Relaxed structures: GaAs/AlAs on AlAs0.3125P0.6875(110)

Each layer is strained to the substrate's lattice, and an alloy is one quasirandom cell.

Bulk GaAs, strained in its (110) plane (GaAs), relaxed in r2SCAN+rVV10:
{"group": "Imm2", "cell": {"a": 3.908, "b": 4.047, "c": 5.527}, "sites": [["As", "2b", 0, 0.5, 0.2473], ["Ga", "2a", 0, 0, 0.0027]]}

Bulk AlAs, strained in its (110) plane (AlAs), relaxed in r2SCAN+rVV10:
{"group": "Imm2", "cell": {"a": 3.908, "b": 4.072, "c": 5.527}, "sites": [["Al", "2a", 0, 0, 0.0034], ["As", "2b", 0, 0.5, 0.2466]]}

A superlattice of the two layers (8 Al, 16 As and 8 Ga atoms), relaxed in r2SCAN:
32
Lattice="3.9082 0 0 0 5.527 0 0 0 32.4764" pbc="T T T"
Ga 0 0.018 1.007
As 1.954 4.13 1.004
As 0 1.37 3.031
Ga 1.954 2.781 3.032
Ga 0 0.014 5.055
As 1.954 4.13 5.057
As 0 1.365 7.082
Ga 1.954 2.776 7.081
Ga 0 0.012 9.107
As 1.954 4.127 9.107
As 0 1.365 11.132
Ga 1.954 2.776 11.133
Ga 0 0.015 13.157
As 1.954 4.131 13.158
As 0 1.364 15.184
Ga 1.954 2.779 15.182
Al 0 0.016 17.214
As 1.954 4.129 17.214
As 0 1.363 19.248
Al 1.954 2.781 19.247
Al 0 0.019 21.282
As 1.954 4.128 21.281
As 0 1.365 23.316
Al 1.954 2.783 23.316
As 1.954 4.129 25.35
Al 0 0.02 25.35
As 0 1.365 27.385
Al 1.954 2.783 27.384
Al 0 0.018 29.419
As 1.954 4.127 29.418
As 0 1.367 31.451
Al 1.954 2.781 31.451
